Relaxed point defects in PtZn6O8 (Pnnm)

Each is one defect in a periodic cell, named by the atoms that it adds and removes. Nearby atoms may have rearranged, and its site needn't be the most stable one. Unless it was free, the lattice is the bulk crystal's, which may come from another functional.

One interstitial Pt atom (O96Pt13Zn72, charge +1, atomic moments summing to 0.9 μB), loosely relaxed in r2SCAN:
181
Lattice="9.5633 0 0 4.7816 0 -9.5147 0 22.7835 0" pbc="T T T"
O 5.721 1.795 -9.459
O 10.504 1.795 -9.469
Zn 9.222 3.303 -9.457
Zn 13.969 3.265 -9.45
O 5.615 4.853 -9.478
O 10.386 4.905 -9.49
Zn 13.924 6.367 -9.496
Zn 9.38 9.715 -9.455
Zn 13.961 9.725 -9.5
O 8.374 11.86 -9.511
Zn 5.127 19.466 -9.502
Zn 9.911 19.455 -9.508
O 8.628 20.968 -9.464
O 13.404 20.977 -9.468
Pt 4.781 22.774 -9.461
Pt 9.57 22.765 -9.469
O 5.351 7.997 -9.146
Zn 11.611 8.027 -8.045
O 6.234 13.21 -7.972
O 8.405 0.408 -7.883
O 13.183 0.414 -7.88
Zn 6.924 1.687 -7.872
Zn 11.689 1.677 -7.875
O 8.031 3.346 -7.886
O 12.793 3.336 -7.885
Zn 6.807 4.882 -7.893
Zn 11.563 4.869 -7.908
O 8.018 6.45 -7.93
O 12.758 6.443 -7.887
O 8.151 9.628 -7.865
O 12.817 9.608 -7.895
Pt 7.196 11.412 -7.933
Pt 11.963 11.444 -7.932
O 11.048 13.257 -7.939
Zn 7.519 14.763 -7.939
Zn 12.302 14.803 -7.924
O 6.305 16.316 -7.936
O 11.082 16.341 -7.935
Zn 7.514 17.893 -7.935
Zn 12.296 17.907 -7.933
O 6.292 19.438 -7.915
O 11.073 19.447 -7.917
Zn 7.425 21.061 -7.879
Zn 12.205 21.067 -7.878
O 5.955 22.369 -7.878
O 10.738 22.377 -7.875
Zn 6.87 8.03 -7.753
O 10.389 8.04 -6.509
Zn 9.226 6.455 -6.359
Zn 4.543 9.716 -6.39
O 6.023 10.996 -6.356
O 3.577 11.856 -6.357
O 8.33 11.913 -6.361
Zn 5.055 13.157 -6.357
Zn 9.837 13.189 -6.352
O 8.698 14.8 -6.362
Pt 4.785 0.004 -6.296
Pt 9.566 0.001 -6.291
O 5.72 1.818 -6.29
O 10.502 1.81 -6.286
Zn 4.411 3.305 -6.313
Zn 9.21 3.305 -6.312
O 5.578 4.906 -6.344
O 10.41 4.887 -6.3
Zn 4.411 6.499 -6.341
O 5.617 8.054 -6.251
Zn 9.348 9.719 -6.313
O 10.793 11.038 -6.347
O 3.922 14.782 -6.35
Zn 5.126 16.351 -6.347
Zn 9.908 16.361 -6.348
O 3.912 17.909 -6.347
O 8.69 17.914 -6.348
Zn 5.124 19.468 -6.33
Zn 9.905 19.469 -6.332
O 3.847 20.989 -6.298
O 8.627 20.986 -6.297
Zn 11.626 8.16 -5.047
O 7.944 6.443 -4.854
Zn 6.802 4.832 -4.814
Zn 11.608 4.886 -4.755
Zn 6.887 8.102 -4.759
O 3.331 9.633 -4.79
O 8.132 9.635 -4.758
Pt 7.188 11.44 -4.773
Pt 2.411 11.46 -4.77
O 6.259 13.245 -4.776
O 11.036 13.253 -4.761
Zn 2.754 14.789 -4.76
Zn 7.534 14.787 -4.777
O 6.307 16.329 -4.763
O 11.089 16.329 -4.765
Zn 2.731 17.905 -4.763
Zn 7.515 17.902 -4.762
O 3.625 0.421 -4.704
O 8.399 0.415 -4.708
Zn 6.923 1.694 -4.699
Zn 11.704 1.699 -4.7
O 8.064 3.34 -4.714
O 3.257 3.361 -4.709
O 3.202 6.542 -4.689
O 6.297 19.446 -4.747
O 11.074 19.449 -4.748
Zn 2.642 21.074 -4.712
Zn 7.425 21.07 -4.712
O 5.958 22.378 -4.716
O 10.738 22.382 -4.707
O 10.235 7.941 -3.596
Zn 4.619 6.412 -3.271
Zn 4.609 9.684 -3.289
O 5.701 4.815 -3.18
Zn 9.009 6.378 -3.247
O 5.687 8.032 -3.197
Zn 9.381 9.7 -3.17
O 6.029 11.02 -3.185
O 10.83 11.022 -3.179
O 8.365 11.842 -3.192
O 3.577 11.949 -3.211
Zn 5.079 13.212 -3.181
Zn 9.828 13.158 -3.176
O 3.913 14.807 -3.167
O 8.7 14.783 -3.187
Zn 9.909 16.349 -3.18
Zn 5.127 16.363 -3.177
O 3.908 17.912 -3.177
O 8.695 17.907 -3.176
Zn 5.13 19.462 -3.164
Zn 9.909 19.465 -3.163
Pt 9.562 0.004 -3.127
O 5.729 1.791 -3.116
O 10.5 1.821 -3.117
Zn 4.435 3.288 -3.131
Zn 9.214 3.32 -3.122
O 10.444 4.971 -3.111
O 3.849 20.973 -3.139
O 8.632 20.986 -3.131
Pt 4.792 22.767 -3.122
Zn 2.002 7.098 -2.598
O 3.365 6.169 -1.71
O 3.541 9.767 -1.659
O 7.997 6.464 -1.586
Zn 6.839 8.073 -1.608
O 8.113 9.594 -1.636
Pt 7.203 11.424 -1.604
Pt 2.461 11.475 -1.627
O 1.438 13.237 -1.569
O 6.273 13.23 -1.588
Zn 2.737 14.781 -1.587
Zn 7.527 14.786 -1.609
O 1.518 16.326 -1.59
O 6.304 16.325 -1.592
Zn 2.732 17.896 -1.593
Zn 7.517 17.894 -1.591
O 1.51 19.44 -1.574
O 6.295 19.434 -1.577
O 3.62 0.352 -1.538
O 8.401 0.408 -1.534
Zn 2.132 1.604 -1.53
Zn 6.924 1.687 -1.531
O 3.288 3.217 -1.538
O 8.049 3.346 -1.54
Zn 2.018 4.648 -1.482
Zn 6.798 4.862 -1.535
Zn 2.652 21.052 -1.545
Zn 7.432 21.052 -1.543
O 5.959 22.35 -1.538
O 1.167 22.361 -1.539
Pt 2.085 8.67 -0.761
O 5.627 8.027 -0.072
Zn 4.382 6.499 -0.021
O 1.359 10.775 -0.039
O 6.043 11.014 -0.008
O 8.411 11.795 -0.005
Zn 0.226 13.215 -0.007
Zn 5.058 13.169 -0.002
O 3.913 14.781 -0.008
O 8.672 14.81 -0.007
Zn 5.123 16.345 -0.006
Zn 0.343 16.36 -0.004
O 3.909 17.902 -0.006
O 8.691 17.912 -0.003

O in place of one Zn atom (O97Pt12Zn71, charge -2), loosely relaxed in r2SCAN:
180
Lattice="9.5633 0 0 4.7816 0 -9.5147 0 22.7835 0" pbc="T T T"
Pt 14.298 0.01 -9.504
O 10.471 1.733 -9.505
O 5.664 1.809 -9.501
Zn 9.104 3.2 -9.497
Zn 13.959 3.385 -9.502
O 10.367 4.609 -9.488
O 5.643 4.893 -9.495
Zn 9.165 6.332 -9.512
O 8.584 20.938 -9.512
O 13.384 20.969 -9.51
Pt 9.539 22.739 -9.506
Zn 11.566 8.119 -8.061
Zn 11.581 5.038 -8.003
Zn 6.85 8.081 -7.96
Pt 7.181 11.4 -7.955
O 11.005 13.213 -7.975
O 8.361 0.389 -7.926
O 13.125 0.416 -7.914
Zn 6.865 1.703 -7.904
Zn 11.676 1.783 -7.928
O 7.981 3.312 -7.882
O 12.804 3.385 -7.908
Zn 6.795 4.919 -7.89
O 8.011 6.453 -7.924
O 12.905 6.485 -7.86
O 8.014 9.598 -7.888
O 12.952 9.62 -7.924
Pt 11.991 11.413 -7.946
O 6.241 13.261 -7.948
Zn 7.52 14.741 -7.935
Zn 12.304 14.712 -7.942
O 6.308 16.331 -7.931
O 11.093 16.302 -7.933
Zn 7.517 17.886 -7.931
Zn 12.299 17.86 -7.93
O 6.285 19.438 -7.929
O 11.076 19.417 -7.933
Zn 7.395 21.084 -7.924
Zn 12.189 21.065 -7.923
O 10.694 22.328 -7.913
O 5.906 22.376 -7.918
Zn 9.319 9.666 -6.488
O 10.434 4.915 -6.354
Zn 9.24 6.516 -6.379
O 10.472 8.046 -6.391
O 6.008 10.992 -6.357
O 10.807 10.978 -6.369
O 8.338 11.843 -6.368
O 3.555 11.883 -6.354
Zn 5.064 13.113 -6.37
Zn 9.831 13.081 -6.367
O 3.911 14.774 -6.358
O 8.706 14.761 -6.357
Pt 4.738 0.006 -6.328
O 5.665 1.806 -6.318
O 10.467 1.805 -6.34
Zn 4.407 3.384 -6.332
Zn 9.21 3.388 -6.338
O 5.662 4.881 -6.279
Zn 4.478 6.494 -6.297
O 5.698 8.021 -6.32
Zn 4.578 9.645 -6.339
Zn 5.128 16.311 -6.345
Zn 9.911 16.305 -6.344
O 3.915 17.893 -6.344
O 8.7 17.89 -6.345
Zn 5.118 19.457 -6.343
Zn 9.903 19.454 -6.348
O 3.821 20.968 -6.335
O 8.605 20.967 -6.337
Pt 9.534 22.781 -6.336
O 8.351 0.414 -4.754
Zn 11.625 4.95 -4.779
O 8.063 6.494 -4.787
Zn 11.651 8.085 -4.814
O 3.368 9.613 -4.77
O 8.152 9.614 -4.788
Pt 2.408 11.403 -4.774
Pt 7.189 11.403 -4.779
O 6.238 13.218 -4.766
O 11.02 13.219 -4.779
Zn 2.748 14.712 -4.768
Zn 7.53 14.711 -4.774
O 6.316 16.302 -4.764
O 11.097 16.303 -4.76
Zn 2.733 17.869 -4.758
Zn 7.515 17.868 -4.759
O 6.294 19.43 -4.76
O 11.075 19.431 -4.761
Zn 2.615 21.086 -4.753
Zn 7.397 21.085 -4.756
O 3.569 0.414 -4.74
Zn 6.891 1.755 -4.746
Zn 11.671 1.754 -4.747
O 3.254 3.355 -4.732
O 8.037 3.355 -4.743
Zn 6.845 4.951 -4.695
O 3.28 6.494 -4.72
Zn 6.873 8.085 -4.743
O 5.911 22.368 -4.75
O 10.692 22.369 -4.745
Pt 4.751 -0.002 -3.161
Pt 9.519 0.008 -3.165
O 5.682 1.806 -3.154
O 10.446 1.808 -3.171
O 10.443 4.879 -3.199
Zn 9.27 6.498 -3.216
O 5.694 8.049 -3.164
O 10.489 8.026 -3.225
Zn 9.365 9.647 -3.22
O 6.026 10.979 -3.184
O 10.791 10.993 -3.196
O 3.559 11.843 -3.189
O 8.337 11.883 -3.202
Zn 5.049 13.083 -3.174
Zn 9.844 13.113 -3.174
O 3.921 14.761 -3.182
O 8.691 14.774 -3.183
Zn 5.128 16.303 -3.178
Zn 9.909 16.31 -3.173
O 3.919 17.89 -3.175
O 8.698 17.893 -3.177
Zn 5.121 19.456 -3.174
Zn 9.9 19.458 -3.178
O 3.822 20.968 -3.169
O 8.602 20.97 -3.169
Zn 4.424 3.387 -3.135
Zn 9.186 3.385 -3.139
O 5.652 4.915 -3.121
Zn 4.465 6.52 -3.128
Zn 4.538 9.664 -3.069
O 8.137 6.494 -1.658
O 3.236 9.601 -1.666
O 3.578 0.391 -1.568
O 8.342 0.424 -1.577
Zn 2.081 1.707 -1.585
Zn 6.893 1.797 -1.571
O 3.197 3.317 -1.591
O 8.012 3.403 -1.569
Zn 2.008 4.924 -1.586
O 3.231 6.452 -1.587
Zn 2.076 8.084 -1.581
O 8.177 9.624 -1.633
Pt 2.403 11.402 -1.598
Pt 7.21 11.413 -1.608
O 6.221 13.213 -1.566
O 1.457 13.26 -1.597
Zn 2.738 14.739 -1.597
Zn 7.522 14.711 -1.597
O 1.526 16.33 -1.592
O 6.315 16.302 -1.598
Zn 2.734 17.886 -1.587
Zn 7.519 17.862 -1.588
O 1.504 19.439 -1.592
O 6.294 19.417 -1.59
Zn 2.61 21.087 -1.586
Zn 7.405 21.068 -1.584
O 5.911 22.33 -1.585
O 1.123 22.379 -1.577
Zn 6.787 5.078 -1.462
Zn 6.789 8.133 -1.501
Zn 9.184 6.497 -0.001
O 6.069 7.119 -0.031
O 0.874 8.011 -0.014
O 5.841 9.483 -0.02
Zn 9.351 9.658 -0.017
O 6.057 10.905 -0.02
O 1.23 10.991 -0.02
O 3.53 11.92 -0.019
O 8.361 11.852 -0.02
Zn 0.285 13.121 -0.013
Zn 4.983 13.157 -0.01
O 3.903 14.829 -0.01
O 8.688 14.776 -0.012
Zn 0.347 16.308 -0.002
Zn 5.139 16.336 -0.01
O 3.914 17.902 -0.004
O 8.697 17.892 -0.003
Zn 0.337 19.456 -0.004
Zn 5.124 19.456 -0.004

O in place of one Zn atom (O97Pt12Zn71, charge +1, atomic moments summing to 0.9 μB), loosely relaxed in r2SCAN:
180
Lattice="9.5633 0 0 4.7816 0 -9.5147 0 22.7835 0" pbc="T T T"
O 5.722 1.804 -9.513
O 10.486 1.837 -9.513
Zn 14.005 3.317 -9.509
O 10.427 5.009 -9.513
Zn 9.2 6.538 -9.509
O 9.97 9.556 -9.459
O 10.81 10.724 -9.507
Zn 4.998 13.076 -9.513
O 8.66 14.792 -9.513
Zn 6.8 8.068 -7.953
O 10.988 13.128 -7.954
O 8.392 0.427 -7.925
O 13.177 0.413 -7.93
Zn 6.925 1.732 -7.93
Zn 11.692 1.698 -7.927
O 12.822 3.343 -7.932
O 8.056 3.381 -7.931
Zn 6.841 4.933 -7.931
Zn 11.607 4.877 -7.917
O 12.835 6.442 -7.928
O 8.053 6.528 -7.936
O 12.939 9.562 -7.886
Pt 11.939 11.318 -7.907
Pt 7.181 11.395 -7.943
O 6.23 13.219 -7.943
Zn 12.273 14.705 -7.925
Zn 7.489 14.77 -7.92
O 6.276 16.313 -7.935
O 11.077 16.271 -7.931
Zn 7.5 17.884 -7.935
Zn 12.285 17.857 -7.931
O 6.288 19.43 -7.937
O 11.077 19.417 -7.937
Zn 7.421 21.063 -7.932
Zn 12.2 21.059 -7.932
O 5.949 22.364 -7.931
O 10.727 22.371 -7.934
Zn 11.729 8.013 -7.769
O 7.951 9.598 -7.811
Zn 9.285 9.652 -6.417
O 6.014 11.002 -6.362
O 3.522 11.842 -6.372
O 8.338 11.841 -6.354
Zn 5.035 13.144 -6.354
O 8.687 14.765 -6.351
O 8.687 17.892 -6.352
Zn 5.121 19.457 -6.352
Zn 9.906 19.458 -6.352
Pt 9.559 0 -6.343
O 5.722 1.804 -6.345
O 10.495 1.807 -6.339
Zn 4.439 3.312 -6.348
Zn 9.213 3.321 -6.334
O 5.659 4.883 -6.347
O 10.425 4.896 -6.339
Zn 4.454 6.437 -6.329
Zn 9.215 6.454 -6.333
O 5.641 8.008 -6.34
O 10.43 8.022 -6.34
Zn 4.573 9.655 -6.298
O 10.782 10.937 -6.314
Zn 9.811 13.135 -6.339
O 3.891 14.754 -6.346
Zn 5.102 16.333 -6.344
Zn 9.897 16.336 -6.341
O 3.898 17.893 -6.343
O 3.84 20.977 -6.346
O 8.624 20.977 -6.347
Pt 4.781 22.78 -6.346
O 3.613 0.414 -4.758
O 8.394 0.414 -4.756
Zn 6.917 1.708 -4.754
Zn 11.698 1.708 -4.755
O 3.268 3.349 -4.761
Zn 6.829 4.891 -4.752
Zn 11.613 4.891 -4.754
O 3.248 6.483 -4.761
O 8.024 6.485 -4.759
Zn 6.839 8.068 -4.792
O 3.333 9.598 -4.762
O 8.12 9.6 -4.76
Pt 2.39 11.403 -4.75
Pt 7.175 11.404 -4.769
O 6.23 13.206 -4.76
O 11.007 13.205 -4.75
Zn 2.729 14.752 -4.753
Zn 7.516 14.753 -4.764
O 6.295 16.301 -4.765
O 11.074 16.301 -4.753
Zn 2.722 17.882 -4.755
Zn 7.507 17.88 -4.766
O 6.29 19.427 -4.766
O 11.07 19.428 -4.762
Zn 2.64 21.061 -4.758
Zn 7.422 21.06 -4.759
O 5.947 22.363 -4.759
O 10.729 22.364 -4.76
O 8.048 3.35 -4.746
Zn 11.619 8.061 -4.749
Pt 4.779 -0.002 -3.172
Pt 9.562 -0.002 -3.171
O 5.716 1.804 -3.17
O 10.501 1.806 -3.167
Zn 4.434 3.314 -3.172
Zn 9.218 3.318 -3.16
O 5.644 4.889 -3.168
O 10.438 4.888 -3.164
Zn 4.439 6.449 -3.183
Zn 9.232 6.442 -3.198
O 5.647 8.022 -3.198
O 10.432 8.005 -3.188
Zn 9.36 9.651 -3.224
O 6 10.938 -3.205
O 3.556 11.839 -3.166
Zn 5.029 13.136 -3.175
Zn 9.817 13.146 -3.151
O 3.902 14.764 -3.164
O 8.673 14.755 -3.167
Zn 5.115 16.334 -3.177
Zn 9.884 16.334 -3.172
O 3.905 17.891 -3.17
O 8.681 17.893 -3.177
Zn 5.125 19.456 -3.179
Zn 9.901 19.459 -3.177
O 3.842 20.976 -3.171
O 8.621 20.978 -3.172
Zn 4.505 9.653 -3.112
O 10.799 10.995 -3.15
O 8.303 11.846 -3.141
Zn 6.933 8.022 -1.763
O 3.184 9.602 -1.706
O 3.609 0.426 -1.588
O 8.396 0.414 -1.584
Zn 2.143 1.731 -1.583
Zn 6.911 1.699 -1.58
O 8.043 3.344 -1.575
O 3.272 3.38 -1.581
Zn 2.062 4.935 -1.584
Zn 6.829 4.877 -1.59
O 3.28 6.525 -1.577
O 8.046 6.452 -1.599
Zn 2.032 8.069 -1.576
O 8.158 9.561 -1.638
Pt 7.155 11.316 -1.612
Pt 2.401 11.394 -1.574
O 6.206 13.126 -1.56
O 1.451 13.217 -1.567
Zn 7.49 14.705 -1.589
Zn 2.708 14.769 -1.592
O 1.495 16.313 -1.581
O 6.295 16.271 -1.587
Zn 2.718 17.884 -1.586
Zn 7.503 17.857 -1.59
O 1.505 19.431 -1.59
O 6.294 19.417 -1.59
Zn 2.639 21.063 -1.587
Zn 7.418 21.058 -1.586
O 1.167 22.365 -1.588
O 5.946 22.37 -1.583
Pt 4.773 0.014 -0.001
Zn 4.446 3.381 0
O 0.878 4.891 -0.001
Zn 9.224 6.439 -0.008
O 0.838 8.009 -0.011
O 5.897 8.214 -0.005
Zn 9.318 9.654 -0.003
O 1.22 10.968 -0.001
O 8.31 11.731 -0.004
O 3.507 11.89 -0.003
Zn 4.994 13.205 0
O 8.655 14.706 0
Zn 0.301 16.282 -0.002
Zn 5.117 16.344 -0.002
O 3.906 17.896 -0.003
O 8.681 17.867 -0.003
Zn 0.333 19.438 -0.007
Zn 5.123 19.464 -0.006
O 3.847 20.988 -0.002
O 8.625 20.972 -0.002
Pt 0.001 22.778 0

O in place of one Zn atom (O97Pt12Zn71, charge -1, atomic moments summing to 0.9 μB), loosely relaxed in r2SCAN:
180
Lattice="9.5633 0 0 4.7816 0 -9.5147 0 22.7835 0" pbc="T T T"
Pt 14.329 0.002 -9.504
O 5.699 1.807 -9.505
O 10.483 1.794 -9.505
Zn 9.191 3.323 -9.511
Zn 13.991 3.349 -9.511
O 10.411 4.834 -9.512
O 8.694 17.907 -9.513
O 13.478 17.889 -9.512
Zn 9.909 19.463 -9.514
O 8.616 20.971 -9.5
O 13.4 20.973 -9.5
Pt 9.551 22.779 -9.501
Zn 11.608 4.939 -7.951
Zn 6.82 8.074 -7.983
Pt 7.17 11.395 -7.951
O 6.239 13.246 -7.95
O 11 13.202 -7.957
O 8.376 0.414 -7.916
O 13.158 0.412 -7.913
Zn 6.903 1.732 -7.921
Zn 11.688 1.738 -7.923
O 8.031 3.35 -7.915
O 12.82 3.353 -7.922
Zn 6.831 4.931 -7.928
O 12.876 6.437 -7.892
O 8.032 6.485 -7.946
Zn 11.655 8.029 -7.917
O 7.979 9.583 -7.869
O 12.908 9.596 -7.926
Pt 11.965 11.397 -7.923
Zn 7.512 14.742 -7.928
Zn 12.293 14.722 -7.933
O 6.302 16.32 -7.928
O 11.09 16.302 -7.927
Zn 7.513 17.883 -7.928
Zn 12.297 17.87 -7.927
O 6.295 19.439 -7.925
O 11.081 19.43 -7.925
Zn 7.417 21.08 -7.911
Zn 12.201 21.074 -7.911
O 5.935 22.372 -7.917
O 10.718 22.364 -7.915
Zn 9.304 9.652 -6.487
Zn 9.231 6.506 -6.377
O 5.658 8.008 -6.354
O 5.997 10.991 -6.352
O 3.56 11.837 -6.357
O 8.336 11.828 -6.369
Zn 5.06 13.112 -6.369
O 3.905 14.75 -6.351
Pt 4.768 0.001 -6.327
Pt 9.55 0.003 -6.332
O 5.701 1.805 -6.33
O 10.481 1.812 -6.333
Zn 4.431 3.348 -6.342
Zn 9.214 3.368 -6.338
O 5.668 4.874 -6.331
O 10.43 4.91 -6.349
Zn 4.472 6.453 -6.318
O 10.464 8.036 -6.35
Zn 4.563 9.648 -6.332
O 10.79 10.966 -6.348
Zn 9.816 13.092 -6.346
O 8.695 14.754 -6.347
Zn 5.121 16.301 -6.344
Zn 9.906 16.305 -6.342
O 3.916 17.883 -6.339
O 8.699 17.885 -6.342
Zn 5.124 19.449 -6.342
Zn 9.908 19.451 -6.342
O 3.84 20.971 -6.326
O 8.624 20.973 -6.328
Zn 11.689 1.741 -4.751
O 3.262 3.359 -4.754
Zn 11.623 4.938 -4.773
O 8.048 6.491 -4.791
Zn 6.853 8.08 -4.8
Zn 11.634 8.081 -4.759
O 3.356 9.598 -4.762
O 8.135 9.599 -4.792
Pt 2.401 11.393 -4.767
Pt 7.181 11.394 -4.776
O 6.236 13.205 -4.763
O 11.021 13.205 -4.772
Zn 2.739 14.717 -4.758
Zn 7.518 14.717 -4.761
O 6.308 16.294 -4.76
O 11.09 16.293 -4.756
Zn 2.732 17.861 -4.756
Zn 7.514 17.861 -4.758
O 6.3 19.425 -4.755
O 11.081 19.426 -4.754
O 3.593 0.416 -4.743
O 8.377 0.415 -4.743
Zn 6.909 1.74 -4.75
O 8.043 3.361 -4.747
Zn 6.838 4.938 -4.745
O 3.267 6.492 -4.748
Zn 2.635 21.072 -4.741
Zn 7.417 21.071 -4.743
O 5.937 22.367 -4.745
O 10.717 22.368 -4.745
Pt 4.768 0.002 -3.161
Pt 9.549 0.001 -3.158
O 5.699 1.812 -3.162
O 10.48 1.806 -3.163
Zn 4.432 3.368 -3.165
Zn 9.212 3.354 -3.162
O 5.648 4.911 -3.166
O 10.451 4.878 -3.186
Zn 4.446 6.506 -3.162
Zn 9.25 6.456 -3.223
O 5.685 8.035 -3.206
O 10.438 8.01 -3.202
Zn 9.339 9.648 -3.223
O 6.008 10.965 -3.191
O 10.782 10.986 -3.189
O 3.556 11.825 -3.177
O 8.34 11.836 -3.189
Zn 5.034 13.091 -3.18
Zn 9.842 13.106 -3.168
O 8.688 14.747 -3.174
O 3.914 14.753 -3.175
Zn 5.124 16.303 -3.174
Zn 9.903 16.297 -3.171
O 3.918 17.884 -3.169
O 8.698 17.881 -3.172
Zn 5.126 19.45 -3.172
Zn 9.905 19.447 -3.172
O 3.842 20.973 -3.158
O 8.621 20.971 -3.158
Zn 4.526 9.651 -3.063
O 3.199 9.582 -1.683
O 3.596 0.412 -1.571
O 8.374 0.413 -1.573
Zn 2.122 1.73 -1.581
Zn 6.905 1.739 -1.579
O 3.248 3.349 -1.587
O 8.036 3.355 -1.58
Zn 2.049 4.933 -1.586
Zn 6.819 4.941 -1.563
O 8.097 6.433 -1.644
O 3.254 6.485 -1.589
Zn 6.873 8.023 -1.643
Zn 2.043 8.072 -1.579
O 8.124 9.594 -1.625
Pt 2.388 11.394 -1.592
Pt 7.183 11.396 -1.62
O 1.454 13.243 -1.586
O 6.219 13.201 -1.575
Zn 2.729 14.737 -1.591
Zn 7.513 14.72 -1.588
O 1.521 16.318 -1.587
O 6.31 16.301 -1.589
Zn 2.731 17.881 -1.586
Zn 7.516 17.869 -1.586
O 1.513 19.438 -1.584
O 6.299 19.428 -1.584
Zn 2.636 21.077 -1.573
Zn 7.418 21.073 -1.573
O 1.155 22.371 -1.574
O 5.935 22.364 -1.576
O 0.873 4.884 -0.001
Zn 4.44 6.502 -0.005
Zn 9.196 6.45 -0.008
O 5.951 7.648 -0.021
O 0.831 8 -0.022
Zn 9.317 9.655 -0.02
O 5.284 9.829 -0.009
O 1.213 10.973 -0.013
O 6.035 10.962 -0.012
O 8.339 11.83 -0.015
O 3.536 11.88 -0.015
Zn 0.267 13.113 -0.006
Zn 4.974 13.172 -0.005
O 3.898 14.821 -0.004
O 8.68 14.761 -0.004
Zn 0.339 16.306 -0.001
Zn 5.131 16.345 -0.002
Zn 0.342 19.453 0.001
